Relaxed surfaces of RhBe (Pm-3m)

Miller indices refer to the conventional cell with roughly a = 2.8 Å. A slab's termination, or an adsorbate's site, needn't be the most stable one. Unless it was free, the lattice is the bulk crystal's, which may come from another functional.

A (110) slab (8 Be and 8 Rh atoms), relaxed in PBEsol:
16
Lattice="2.7528 0 0 0 3.8931 0 0 0 27.9658" pbc="T T F"
Rh 0 1.947 7.17
Be 1.376 0 7.297
Rh 0 0 9.137
Be 1.376 1.947 9.086
Be 1.376 0 11.089
Rh 0 1.947 11.051
Rh 0 0 13.013
Be 1.376 1.947 12.996
Be 1.376 0 14.97
Rh 0 1.947 14.953
Rh 0 0 16.914
Be 1.376 1.947 16.877
Rh 0 1.947 18.829
Be 1.376 0 18.88
Be 1.376 1.947 20.668
Rh 0 0 20.796

A (100) slab (6 Be and 6 Rh atoms), relaxed in PBEsol with the first 4 atoms held:
12
Lattice="2.7528 0 0 0 2.7528 0 0 0 29.4805" pbc="T T F"
Rh 0 0 12.676
Be 1.376 1.376 14.052
Rh 0 0 15.428
Be 1.376 1.376 16.805
Rh 0 0 7.262
Be 1.376 1.376 8.579
Rh 0 0 9.938
Be 1.376 1.376 11.323
Rh 0 0 18.172
Be 1.376 1.376 19.531
Rh 0 0 20.953
Be 1.376 1.376 22.045

A (210) slab (26 Be and 26 Rh atoms), relaxed in PBEsol:
52
Lattice="2.7528 0 0 0 12.311 0 0 0 30.3443" pbc="T T F"
Rh 0 0.108 7.302
Be 1.376 1.845 7.952
Be 1.376 8.269 8.063
Rh 0 3.72 8.42
Rh 0 10.004 8.362
Be 1.376 5.537 9.11
Be 1.376 11.842 9.089
Rh 0 7.362 9.548
Rh 0 1.308 9.722
Be 1.376 9.262 10.174
Be 1.376 3.151 10.269
Rh 0 4.952 10.883
Rh 0 11.109 10.864
Be 1.376 0.621 11.54
Be 1.376 6.784 11.478
Rh 0 8.631 12.037
Rh 0 2.481 12.13
Be 1.376 4.32 12.743
Be 1.376 10.469 12.694
Rh 0 0.001 13.34
Rh 0 6.159 13.314
Be 1.376 8.012 13.895
Be 1.376 1.842 13.973
Rh 0 9.84 14.527
Rh 0 3.695 14.586
Be 1.376 5.54 15.172
Be 1.376 11.695 15.172
Rh 0 1.24 15.817
Rh 0 7.385 15.759
Be 1.376 3.068 16.449
Be 1.376 9.238 16.371
Rh 0 4.921 17.03
Rh 0 11.079 17.004
Be 1.376 0.61 17.65
Be 1.376 6.76 17.601
Rh 0 8.598 18.214
Rh 0 2.449 18.307
Be 1.376 10.459 18.804
Be 1.376 4.296 18.867
Rh 0 6.127 19.461
Rh 0 12.282 19.48
Be 1.376 7.929 20.076
Be 1.376 1.818 20.17
Rh 0 9.772 20.622
Rh 0 3.718 20.797
Be 1.376 5.543 21.235
Be 1.376 11.549 21.256
Rh 0 7.36 21.924
Rh 0 1.075 21.982
Be 1.376 2.811 22.281
Be 1.376 9.235 22.392
Rh 0 10.972 23.042

A (310) slab (15 Be and 15 Rh atoms), relaxed in PBEsol:
30
Lattice="2.7528 0 0 0 8.7052 0 0 0 26.5273" pbc="T T F"
Rh 0 3.528 7.298
Be 1.376 8.029 7.485
Rh 0 1.007 8.022
Be 1.376 5.199 8.145
Rh 0 6.948 8.841
Be 1.376 2.724 9.005
Be 1.376 0.025 9.726
Rh 0 4.409 9.85
Rh 0 1.751 10.665
Be 1.376 6.128 10.689
Rh 0 7.853 11.497
Be 1.376 3.491 11.559
Be 1.376 0.876 12.395
Rh 0 5.242 12.418
Rh 0 2.612 13.264
Be 1.376 6.964 13.264
Be 1.376 4.347 14.132
Rh 0 8.686 14.109
Be 1.376 1.733 14.968
Rh 0 6.075 15.03
Be 1.376 7.8 15.838
Rh 0 3.472 15.863
Rh 0 0.814 16.677
Be 1.376 5.198 16.801
Be 1.376 2.499 17.523
Rh 0 6.98 17.686
Be 1.376 0.024 18.382
Rh 0 4.217 18.505
Be 1.376 5.899 19.042
Rh 0 1.696 19.23
